Relaxed structures from a DFT study of these cases:
- the reaction Ga(hfac)* + Cl* + Hhfac(g) → Ga(hfac)2* + HCl(g) at a top Ga atom (originally bonded to 3 N and 2 Cl) on GaN(0001), with three Cl for every four top Ga atoms
- a top Ga atom (originally bonded to 3 N and 2 Cl) carrying 1 hfac (the surface has 1 Cl fewer) on GaN(0001), with three Cl for every four top Ga atoms
- a top Ga atom (originally bonded to 3 N and 2 Cl) carrying 2 hfac (the surface has 2 Cl fewer) on GaN(0001), with three Cl for every four top Ga atoms

They can include metastable forms and reference structures, such as a clean host or a free molecule. Learned potentials proposed many of the starting structures, and made any amorphous part.

A slab (C10Cl7F12Ga48H11N48O4), relaxed in r2SCAN+rVV10 with the first 57 atoms held:
140
Lattice="11.0056 0 0 -5.5028 9.5311 0 0 0 32.5" pbc="T T F"
H 1.829 0.009 6
H -0.906 1.589 6
H 1.829 3.167 6
H 7.332 3.187 6
H 4.597 4.766 6
H 7.332 6.345 6
H 1.829 6.364 6
H -0.906 7.943 6
H 1.829 9.522 6
N 7.339 0.003 7.02
N 4.586 1.589 6.954
N 10.085 1.589 7.02
N 1.836 3.18 7.02
N 7.339 3.174 7.02
N -0.917 4.766 6.954
N 4.582 4.766 7.02
N -3.667 6.357 7.02
N 1.836 6.351 7.02
N -0.921 7.943 7.02
N 4.586 7.943 6.954
N -3.667 9.528 7.02
Ga 3.708 0.068 7.603
Ga 0.917 1.589 7.639
Ga 6.341 1.589 7.603
Ga 3.708 3.109 7.603
Ga -1.795 3.245 7.603
Ga 0.838 4.766 7.603
Ga 6.42 4.766 7.639
Ga -1.795 6.286 7.603
Ga 3.708 6.422 7.603
Ga 0.917 7.943 7.639
Ga 6.341 7.943 7.603
Ga 3.708 9.463 7.603
N 3.668 0 9.56
N 9.171 0 9.56
N 0.917 1.589 9.56
N 6.42 1.589 9.56
N -1.834 3.177 9.56
N 3.668 3.177 9.56
N 0.917 4.766 9.56
N 6.42 4.766 9.56
N -1.834 6.354 9.56
N 3.668 6.354 9.56
N -4.586 7.943 9.56
N 0.917 7.943 9.56
Ga 1.834 0 10.198
Ga 7.337 0 10.198
Ga -0.917 1.589 10.198
Ga 4.586 1.589 10.198
Ga 1.834 3.177 10.198
Ga 7.337 3.177 10.198
Ga -0.917 4.766 10.198
Ga 4.586 4.766 10.198
Ga -3.669 6.354 10.198
Ga 1.834 6.354 10.198
Ga -0.917 7.943 10.198
Ga 4.586 7.943 10.198
N 4.597 1.616 12.11
N 10.092 1.574 12.148
N 1.816 3.153 12.149
N 7.333 3.191 12.141
N -0.906 4.768 12.139
N 4.583 4.779 12.137
N -3.66 6.36 12.141
N -0.901 7.952 12.111
N -3.689 9.53 12.129
N 1.83 6.339 12.171
N 4.587 7.929 12.159
N 1.829 9.53 12.163
Ga -1.827 3.173 12.741
Ga -1.815 6.377 12.74
Ga 3.679 0.043 12.758
Ga 0.917 1.567 12.816
Ga 6.383 1.609 12.842
Ga 3.671 3.165 12.829
Ga 0.921 4.736 12.817
Ga 6.407 4.781 12.757
Ga 3.666 6.346 12.83
Ga -4.578 7.941 12.801
Ga 0.906 7.933 12.778
Ga 3.676 9.518 12.787
N 3.648 0.001 14.594
N -1.788 3.184 14.685
N 3.6 3.288 14.685
N 6.416 4.797 14.733
N -1.786 6.384 14.683
N 0.902 1.524 14.822
N 6.536 1.63 14.755
N 0.874 4.723 14.813
N 3.65 6.372 14.81
N 0.893 7.945 14.775
N 6.428 7.895 14.773
N 3.696 9.493 14.764
Ga 7.326 0.034 15.135
Ga 7.368 3.202 15.182
Ga 1.899 3.114 15.329
Ga 4.557 4.709 15.31
Ga -0.97 4.784 15.3
Ga -3.591 6.338 15.331
Ga -0.99 8.07 15.26
Ga -3.548 9.477 15.296
Ga 10.063 1.577 15.396
Ga 1.804 6.332 15.404
Ga 4.609 7.923 15.441
Cl -2.635 4.933 17.169
Cl -2.49 8.369 17.225
F 0.981 9.506 17.341
Cl 9.592 1.807 17.53
Cl 1.325 6.314 17.533
Cl 1.966 2.688 17.606
Cl 4.825 4.645 17.615
Cl 4.826 8.005 17.596
C 6.445 0.065 18.724
O 4.797 1.707 18.67
C 5.956 1.464 19.109
F 0.071 8.694 19.142
Ga 3.706 3.233 19.19
F 2.145 9.302 19.175
C 6.769 2.258 19.906
O 2.641 4.684 19.937
H 7.779 1.942 20.11
F -0.34 5.932 20.227
F -4.57 9.48 20.199
O 2.799 1.957 20.346
O 5.093 3.861 20.423
C 6.274 3.42 20.488
C 1.538 4.522 20.524
F 7.382 5.475 20.696
F 1.546 6.888 20.732
C 1.613 2.121 20.769
C 0.927 3.318 20.875
C 0.798 5.811 20.926
C 0.942 0.816 21.212
H -0.061 3.336 21.307
C 7.211 4.307 21.321
F 8.419 3.743 21.489
F -0.324 1.012 21.609
F 1.618 0.27 22.231
F 0.467 5.756 22.228
F 6.69 4.541 22.526

A slab (C10Cl7F12Ga48H11N48O4), relaxed in r2SCAN+rVV10 with the first 57 atoms held:
140
Lattice="11.0056 0 0 -5.5028 9.5311 0 0 0 32.5" pbc="T T F"
H 1.829 0.009 6
H -0.906 1.589 6
H 1.829 3.167 6
H 7.332 3.187 6
H 4.597 4.766 6
H 7.332 6.345 6
H 1.829 6.364 6
H -0.906 7.943 6
H 1.829 9.522 6
N 7.339 0.003 7.02
N 4.586 1.589 6.954
N 10.085 1.589 7.02
N 1.836 3.18 7.02
N 7.339 3.174 7.02
N -0.917 4.766 6.954
N 4.582 4.766 7.02
N -3.667 6.357 7.02
N 1.836 6.351 7.02
N -0.921 7.943 7.02
N 4.586 7.943 6.954
N -3.667 9.528 7.02
Ga 3.708 0.068 7.603
Ga 0.917 1.589 7.639
Ga 6.341 1.589 7.603
Ga 3.708 3.109 7.603
Ga -1.795 3.245 7.603
Ga 0.838 4.766 7.603
Ga 6.42 4.766 7.639
Ga -1.795 6.286 7.603
Ga 3.708 6.422 7.603
Ga 0.917 7.943 7.639
Ga 6.341 7.943 7.603
Ga 3.708 9.463 7.603
N 3.668 0 9.56
N 9.171 0 9.56
N 0.917 1.589 9.56
N 6.42 1.589 9.56
N -1.834 3.177 9.56
N 3.668 3.177 9.56
N 0.917 4.766 9.56
N 6.42 4.766 9.56
N -1.834 6.354 9.56
N 3.668 6.354 9.56
N -4.586 7.943 9.56
N 0.917 7.943 9.56
Ga 1.834 0 10.198
Ga 7.337 0 10.198
Ga -0.917 1.589 10.198
Ga 4.586 1.589 10.198
Ga 1.834 3.177 10.198
Ga 7.337 3.177 10.198
Ga -0.917 4.766 10.198
Ga 4.586 4.766 10.198
Ga -3.669 6.354 10.198
Ga 1.834 6.354 10.198
Ga -0.917 7.943 10.198
Ga 4.586 7.943 10.198
N 7.325 0.001 12.131
N -0.919 1.603 12.143
N 4.584 1.572 12.149
N 1.847 3.184 12.123
N 4.612 4.755 12.138
N 1.842 6.356 12.137
N 7.315 6.354 12.142
N -0.931 7.95 12.142
N 4.573 7.94 12.136
N -3.671 9.527 12.146
N 7.354 3.187 12.158
N -0.911 4.759 12.151
Ga 9.162 0.008 12.736
Ga 0.931 1.602 12.732
Ga -1.854 6.353 12.742
Ga 0.904 7.943 12.731
Ga -1.829 3.181 12.833
Ga 3.694 3.155 12.837
Ga 0.936 4.763 12.767
Ga 6.432 4.755 12.821
Ga 3.683 6.328 12.766
Ga 6.401 7.945 12.781
Ga 3.667 0.021 12.892
Ga 6.399 1.606 12.851
N 9.18 0.012 14.686
N 0.943 1.622 14.669
N 6.561 1.608 14.724
N 3.65 3.238 14.711
N 0.949 4.799 14.728
N -1.886 6.303 14.674
N 3.679 6.336 14.72
N 0.886 7.942 14.699
N 6.318 7.922 14.749
N 6.451 4.752 14.807
N -1.956 9.375 14.81
N -1.74 3.197 14.858
Ga 7.315 0.018 15.169
Ga -0.962 7.892 15.239
Ga -0.857 1.545 15.323
Ga 1.912 3.178 15.252
Ga 4.588 4.69 15.302
Ga -0.862 4.838 15.327
Ga 1.848 6.403 15.32
Ga 4.495 7.951 15.339
Ga -3.734 9.521 15.268
Ga 7.351 3.124 15.431
Ga 7.317 6.376 15.379
Cl 0.039 0.402 17.212
Cl -0.25 6.183 17.202
Cl 2.84 7.858 17.16
F -0.043 9.52 17.25
Cl 1.559 3.317 17.548
Cl -3.568 6.823 17.516
Cl 7.686 2.888 17.605
Cl 4.587 4.976 17.624
O 4.207 2.015 18.437
C -0.227 9.491 18.597
F -1.316 8.757 18.831
C 5.052 1.375 19.123
Ga 3.352 3.621 19.088
F 0.824 8.897 19.141
O 2.45 5.175 19.847
C 5.731 1.768 20.269
O 2.37 2.397 20.278
O 4.729 3.916 20.446
H 6.458 1.1 20.702
C 5.55 3.03 20.816
C 1.624 5.136 20.801
F -0.017 6.829 20.75
F 0.199 0.775 20.923
F 2.046 7.459 21.015
C 1.482 2.734 21.111
C 1.161 6.513 21.308
C 1.074 4.021 21.428
F 7.141 4.542 21.665
C 0.838 1.534 21.818
C 6.415 3.473 22.004
H 0.34 4.168 22.204
F 1.781 0.79 22.405
F 7.252 2.511 22.41
F 0.991 6.497 22.639
F -0.042 1.909 22.754
F 5.631 3.806 23.037

A slab (C10Cl7F12Ga48H11N48O4), relaxed in r2SCAN+rVV10 with the first 57 atoms held:
140
Lattice="11.0056 0 0 -5.5028 9.5311 0 0 0 32.5" pbc="T T F"
H 1.829 0.009 6
H -0.906 1.589 6
H 1.829 3.167 6
H 7.332 3.187 6
H 4.597 4.766 6
H 7.332 6.345 6
H 1.829 6.364 6
H -0.906 7.943 6
H 1.829 9.522 6
N 7.339 0.003 7.02
N 4.586 1.589 6.954
N 10.085 1.589 7.02
N 1.836 3.18 7.02
N 7.339 3.174 7.02
N -0.917 4.766 6.954
N 4.582 4.766 7.02
N -3.667 6.357 7.02
N 1.836 6.351 7.02
N -0.921 7.943 7.02
N 4.586 7.943 6.954
N -3.667 9.528 7.02
Ga 3.708 0.068 7.603
Ga 0.917 1.589 7.639
Ga 6.341 1.589 7.603
Ga 3.708 3.109 7.603
Ga -1.795 3.245 7.603
Ga 0.838 4.766 7.603
Ga 6.42 4.766 7.639
Ga -1.795 6.286 7.603
Ga 3.708 6.422 7.603
Ga 0.917 7.943 7.639
Ga 6.341 7.943 7.603
Ga 3.708 9.463 7.603
N 3.668 0 9.56
N 9.171 0 9.56
N 0.917 1.589 9.56
N 6.42 1.589 9.56
N -1.834 3.177 9.56
N 3.668 3.177 9.56
N 0.917 4.766 9.56
N 6.42 4.766 9.56
N -1.834 6.354 9.56
N 3.668 6.354 9.56
N -4.586 7.943 9.56
N 0.917 7.943 9.56
Ga 1.834 0 10.198
Ga 7.337 0 10.198
Ga -0.917 1.589 10.198
Ga 4.586 1.589 10.198
Ga 1.834 3.177 10.198
Ga 7.337 3.177 10.198
Ga -0.917 4.766 10.198
Ga 4.586 4.766 10.198
Ga -3.669 6.354 10.198
Ga 1.834 6.354 10.198
Ga -0.917 7.943 10.198
Ga 4.586 7.943 10.198
N 7.328 0.001 12.127
N -0.918 1.608 12.139
N 1.854 3.181 12.119
N -0.914 4.759 12.149
N 4.609 4.763 12.144
N 7.317 6.35 12.144
N 1.84 6.356 12.138
N 4.574 7.938 12.137
N -0.931 7.952 12.142
N -3.673 9.525 12.143
N 4.588 1.573 12.153
N 7.348 3.183 12.163
Ga 9.164 0.012 12.728
Ga 0.934 1.601 12.725
Ga -1.852 6.354 12.743
Ga 0.905 7.949 12.729
Ga -1.834 3.182 12.828
Ga 3.699 3.157 12.84
Ga 0.934 4.756 12.753
Ga 6.429 4.753 12.824
Ga 3.677 6.334 12.777
Ga 6.403 7.941 12.782
Ga 3.661 0.026 12.89
Ga 6.403 1.593 12.871
N 9.199 0.022 14.666
N 0.949 1.623 14.657
N 6.58 1.581 14.744
N 3.655 3.249 14.715
N 0.943 4.779 14.706
N -1.878 6.308 14.679
N 0.886 7.947 14.691
N 6.324 7.91 14.747
N 6.444 4.75 14.813
N 3.657 6.353 14.751
N -1.967 9.385 14.806
N -1.748 3.199 14.857
Ga 1.916 3.173 15.249
Ga -0.961 7.911 15.218
Ga 1.843 9.528 15.233
Ga -0.849 1.552 15.291
Ga 4.582 4.705 15.313
Ga -0.862 4.834 15.318
Ga 1.81 6.389 15.297
Ga 4.502 7.967 15.331
Ga -3.743 9.518 15.286
Ga 7.342 3.116 15.438
Ga 7.322 6.369 15.382
Cl 0.14 0.351 17.188
Cl -0.15 6.176 17.182
Cl 2.802 8.095 17.152
F -0.1 9.492 17.251
Cl 1.553 3.293 17.544
Cl -3.526 6.768 17.524
Cl 7.678 2.924 17.615
Cl 4.487 5.08 17.63
O 4.234 2.06 18.388
C -0.311 9.486 18.593
F -1.442 8.813 18.811
C 5.033 1.385 19.099
Ga 3.355 3.629 19.088
F 0.694 8.842 19.167
O 2.379 5.107 19.903
C 5.712 1.764 20.247
O 2.428 2.332 20.249
O 4.764 3.938 20.407
F -0.279 6.616 20.498
F 0.511 0.415 20.587
H 6.413 1.077 20.693
C 1.413 4.984 20.707
C 5.576 3.043 20.773
C 1.39 2.572 20.928
F 1.692 7.304 21.104
C 0.83 3.814 21.186
C 0.816 6.311 21.209
F 7.452 4.315 21.387
C 0.765 1.311 21.542
H -0.033 3.885 21.83
C 6.524 3.493 21.895
F -0.377 1.575 22.187
F 1.622 0.764 22.416
F 7.155 2.457 22.463
F 0.45 6.21 22.496
F 5.857 4.148 22.846

A slab (C10Cl7F12Ga48H11N48O4), relaxed in r2SCAN+rVV10 with the first 57 atoms held:
140
Lattice="11.0056 0 0 -5.5028 9.5311 0 0 0 32.5" pbc="T T F"
H 1.829 0.009 6
H -0.906 1.589 6
H 1.829 3.167 6
H 7.332 3.187 6
H 4.597 4.766 6
H 7.332 6.345 6
H 1.829 6.364 6
H -0.906 7.943 6
H 1.829 9.522 6
N 7.339 0.003 7.02
N 4.586 1.589 6.954
N 10.085 1.589 7.02
N 1.836 3.18 7.02
N 7.339 3.174 7.02
N -0.917 4.766 6.954
N 4.582 4.766 7.02
N -3.667 6.357 7.02
N 1.836 6.351 7.02
N -0.921 7.943 7.02
N 4.586 7.943 6.954
N -3.667 9.528 7.02
Ga 3.708 0.068 7.603
Ga 0.917 1.589 7.639
Ga 6.341 1.589 7.603
Ga 3.708 3.109 7.603
Ga -1.795 3.245 7.603
Ga 0.838 4.766 7.603
Ga 6.42 4.766 7.639
Ga -1.795 6.286 7.603
Ga 3.708 6.422 7.603
Ga 0.917 7.943 7.639
Ga 6.341 7.943 7.603
Ga 3.708 9.463 7.603
N 3.668 0 9.56
N 9.171 0 9.56
N 0.917 1.589 9.56
N 6.42 1.589 9.56
N -1.834 3.177 9.56
N 3.668 3.177 9.56
N 0.917 4.766 9.56
N 6.42 4.766 9.56
N -1.834 6.354 9.56
N 3.668 6.354 9.56
N -4.586 7.943 9.56
N 0.917 7.943 9.56
Ga 1.834 0 10.198
Ga 7.337 0 10.198
Ga -0.917 1.589 10.198
Ga 4.586 1.589 10.198
Ga 1.834 3.177 10.198
Ga 7.337 3.177 10.198
Ga -0.917 4.766 10.198
Ga 4.586 4.766 10.198
Ga -3.669 6.354 10.198
Ga 1.834 6.354 10.198
Ga -0.917 7.943 10.198
Ga 4.586 7.943 10.198
N 4.597 1.616 12.11
N 10.092 1.574 12.148
N 1.816 3.154 12.149
N 7.333 3.191 12.142
N -0.906 4.768 12.139
N 4.583 4.779 12.137
N -3.661 6.36 12.141
N -0.901 7.952 12.111
N -3.689 9.53 12.129
N 1.83 6.339 12.171
N 4.586 7.929 12.159
N 1.829 9.529 12.162
Ga -1.827 3.173 12.741
Ga -1.815 6.376 12.74
Ga 3.68 0.042 12.758
Ga 0.917 1.568 12.816
Ga 6.383 1.609 12.841
Ga 3.671 3.165 12.83
Ga 0.921 4.736 12.817
Ga 6.407 4.782 12.757
Ga 3.665 6.345 12.83
Ga -4.579 7.941 12.8
Ga 0.906 7.933 12.778
Ga 3.675 9.517 12.787
N 3.648 0.001 14.594
N -1.788 3.183 14.685
N 3.6 3.288 14.685
N 6.416 4.798 14.735
N -1.786 6.384 14.682
N 0.902 1.525 14.821
N 6.536 1.63 14.755
N 0.873 4.723 14.814
N 3.65 6.372 14.81
N 0.893 7.944 14.775
N 6.427 7.896 14.772
N 3.696 9.493 14.764
Ga 7.326 0.034 15.136
Ga 7.368 3.201 15.18
Ga 1.899 3.115 15.329
Ga 4.557 4.709 15.311
Ga -0.971 4.784 15.303
Ga -3.591 6.34 15.331
Ga -0.99 8.068 15.259
Ga -3.549 9.477 15.293
Ga 10.062 1.577 15.396
Ga 1.804 6.332 15.404
Ga 4.609 7.923 15.441
Cl -2.625 4.931 17.172
Cl -2.493 8.365 17.223
F 0.968 9.501 17.334
Cl 9.593 1.803 17.53
Cl 1.326 6.314 17.534
Cl 1.964 2.693 17.607
Cl 4.829 4.643 17.615
Cl 4.823 8 17.597
C 6.44 0.061 18.717
O 4.792 1.704 18.669
C 5.952 1.46 19.104
F 0.067 8.692 19.141
Ga 3.705 3.234 19.19
F 2.141 9.298 19.162
C 6.769 2.254 19.898
O 2.646 4.688 19.938
H 7.78 1.938 20.098
F -0.336 5.94 20.235
F -4.557 9.476 20.215
O 2.796 1.96 20.347
O 5.094 3.855 20.424
C 6.275 3.413 20.486
C 1.542 4.529 20.524
F 1.553 6.895 20.728
C 1.611 2.128 20.769
F 7.339 5.487 20.753
C 0.928 3.327 20.874
C 0.805 5.82 20.928
C 0.938 0.824 21.216
H -0.061 3.346 21.305
C 7.21 4.291 21.331
F 8.435 3.751 21.449
F -0.335 1.021 21.593
F 0.482 5.766 22.232
F 1.6 0.294 22.252
F 6.712 4.46 22.557
